Relaxed structures from a DFT study of the aqueous cleavage of the Si-N bond of Si(OSiH3)2(NH2)-NHSiH3 (a cluster model of silicon oxynitride) by HF2⁻; 3 further explicit waters

They can include metastable forms and fragments. Learned potentials proposed many of the starting structures.

The reactants' complex (2 F, 19 H, 2 N, 5 O and 4 Si atoms, charge -1, singlet), relaxed in B3LYP-D4 in a continuum of water:
32
pbc="F F F"
N 1.403 1.003 0.011
Si -0.008 0.113 -0.644
O 0.528 -0.759 -1.887
Si 0.787 -2.167 -2.706
O -0.462 -0.815 0.602
Si -1.642 -1.19 1.697
N -1.189 1.189 -1.181
Si -1.806 1.417 -2.786
F 0.492 2.379 2.053
F 2.985 -0.607 1.339
O -1.919 2.768 1.223
O 2.008 -2.915 0.677
O 1.529 0.302 3.404
H 1.081 1.656 0.793
H 2.114 0.35 0.472
H 0.262 -1.995 -4.08
H 0.077 -3.276 -2.029
H 2.241 -2.438 -2.752
H -1.849 -0.056 2.626
H -2.905 -1.484 0.98
H -1.187 -2.385 2.44
H -1.574 1.81 -0.45
H -0.791 1.998 -3.704
H -2.958 2.345 -2.694
H -2.25 0.129 -3.375
H -2.504 2.225 1.77
H -1.003 2.625 1.603
H 1.888 1.567 -0.695
H 1.052 -2.765 0.689
H 2.394 -2.033 0.94
H 2.096 -0.079 2.69
H 1.108 1.085 2.974

The products' complex (2 F, 19 H, 2 N, 5 O and 4 Si atoms, charge -1, singlet), relaxed in B3LYP-D4 in a continuum of water:
32
pbc="F F F"
N 0.572 1.731 -0.836
Si -0.664 0.802 0.389
O 0.474 -0.533 0.408
Si 1.064 -1.528 1.545
O -1.746 0.049 1.558
Si -2.971 -0.995 1.296
N 1.902 -0.707 -2.18
Si 3.574 -0.726 -1.75
F -1.679 2.178 0.242
F 0.167 1.59 1.67
O -2.024 1.653 -3.148
O -1.494 0.123 -1.011
O -1.086 0.483 4.152
H 1.31 2.22 -0.324
H 1.034 1.073 -1.482
H 0.025 -2.417 2.133
H 1.726 -0.81 2.667
H 2.087 -2.398 0.902
H -4.12 -0.377 0.581
H -3.462 -1.437 2.63
H -2.56 -2.211 0.546
H 1.245 -0.982 -1.444
H 4.35 -0.095 -2.848
H 4.164 -2.074 -1.505
H 3.73 0.063 -0.503
H -1.11 -0.722 -1.28
H -1.844 1.093 -2.343
H 1.622 -1.094 -3.08
H -2.75 2.236 -2.884
H 0.085 2.429 -1.402
H -1.322 0.334 3.201
H -0.3 1.046 4.097

An intermediate (2 F, 19 H, 2 N, 5 O and 4 Si atoms, charge -1, singlet), relaxed in B3LYP-D4 in a continuum of water:
32
pbc="F F F"
N 0.019 1.805 -0.114
Si -0.26 0.113 0.798
O -0.479 0.974 2.207
Si -0.814 0.556 3.763
O -1.63 -0.119 -0.14
Si -2.711 -1.372 -0.155
N 1.29 -0.459 0.289
Si 2.107 -1.857 0.909
F -0.535 -1.395 1.627
F 0.578 1.452 -2.866
O 0.566 -1.192 -2.631
O 2.956 1.321 -1.741
O -2.07 1.355 -2.687
H -0.807 2.403 -0.026
H 0.798 2.329 0.294
H -2.119 -0.141 3.87
H 0.249 -0.304 4.337
H -0.881 1.817 4.543
H -3.41 -1.504 1.145
H -3.708 -1.039 -1.201
H -2.058 -2.655 -0.508
H 1.89 0.175 -0.246
H 3.482 -1.828 0.344
H 1.471 -3.131 0.489
H 2.224 -1.871 2.389
H 0.215 1.705 -1.129
H 0.751 -1.221 -1.675
H 0.551 -0.218 -2.807
H 3.426 0.584 -2.156
H 2.093 1.378 -2.23
H -1.101 1.433 -2.868
H -2.086 0.904 -1.824

An intermediate (2 F, 19 H, 2 N, 5 O and 4 Si atoms, charge -1, singlet), relaxed in B3LYP-D4 in a continuum of water:
32
pbc="F F F"
N 1.747 -1.813 -0.623
Si 0.552 -0.244 -0.359
O -0.648 1.048 -0.277
Si -0.346 2.622 0.051
O 0.204 -0.855 1.239
Si -1.074 -0.643 2.221
N 1.926 0.737 0.264
Si 2.558 0.686 1.85
F 0.973 0.177 -1.999
F -0.684 -1.275 -1.042
O -2.972 0.649 -1.595
O -1.084 0.778 -3.725
O -1.42 -3.69 -0.084
H 2.054 -2.192 0.276
H 2.588 -1.555 -1.143
H 0.105 2.884 1.44
H -1.646 3.33 -0.123
H 0.62 3.248 -0.889
H -2.365 -1.003 1.574
H -0.897 -1.533 3.4
H -1.203 0.748 2.73
H 2.511 1.196 -0.431
H 1.614 1.139 2.907
H 3.048 -0.656 2.287
H 3.737 1.599 1.907
H -0.324 0.565 -3.145
H -3.47 1.468 -1.455
H -1.846 0.761 -3.107
H -2.15 0.752 -1.047
H 1.299 -2.58 -1.131
H -2.232 -3.557 0.426
H -1.174 -2.791 -0.394

An intermediate (2 F, 19 H, 2 N, 5 O and 4 Si atoms, charge -1, singlet), relaxed in B3LYP-D4 in a continuum of water:
32
pbc="F F F"
N -1.51 0.357 -1.022
Si -0.723 -0.593 0.503
O -0.047 -1.379 1.879
Si -0.187 -1.172 3.485
O -0.011 -1.677 -0.634
Si -0.231 -3.237 -1.034
N 0.862 0.523 0.347
Si 2.332 -0.294 -0.273
F -2.184 -1.47 0.591
F -1.412 0.657 1.491
O -1.157 3.391 0.782
O 0.583 2.827 -1.125
O 0.311 1.332 -3.196
H -0.856 0.548 -1.798
H -1.93 1.253 -0.765
H 0.57 -2.259 4.161
H -1.597 -1.237 3.957
H 0.387 0.126 3.937
H 0.921 -3.668 -1.868
H -0.301 -4.128 0.155
H -1.473 -3.436 -1.828
H 1.054 0.887 1.287
H 2.596 -1.555 0.443
H 3.452 0.642 0.01
H 2.236 -0.472 -1.732
H 1.418 3.313 -1.058
H -1.304 2.505 1.159
H 0.724 1.411 -0.233
H -0.482 3.225 0.051
H -2.261 -0.217 -1.412
H 0.464 1.994 -2.427
H -0.245 1.803 -3.832

An intermediate (2 F, 19 H, 2 N, 5 O and 4 Si atoms, charge -1, singlet), relaxed in B3LYP-D4 in a continuum of water:
32
pbc="F F F"
N -1.047 1.467 -0.729
Si -0.383 0.302 0.493
O 0.89 -0.277 -0.585
Si 0.846 -1.576 -1.58
O -1.38 -1.094 0.073
Si -2.892 -1.344 -0.459
N 0.365 -0.898 1.945
Si -0.6 -2.347 2.372
F 0.73 1.459 1.156
F -1.514 0.802 1.689
O 3.441 1.756 0.998
O 0.53 3.581 -1.238
O 2.512 1.683 -1.667
H -0.099 2.794 -1.024
H -1.977 1.81 -0.484
H -0.264 -1.531 -2.568
H 0.791 -2.87 -0.857
H 2.119 -1.555 -2.352
H -3.178 -2.802 -0.397
H -3.914 -0.639 0.363
H -3.073 -0.902 -1.869
H 0.502 -0.307 2.772
H -2.001 -1.975 2.64
H -0.016 -2.868 3.638
H -0.455 -3.384 1.338
H 0.15 3.998 -2.026
H 2.503 1.614 1.242
H 1.313 -1.167 1.661
H 3.372 1.8 0.02
H -1.132 1.055 -1.659
H 1.956 0.958 -1.294
H 1.907 2.459 -1.613
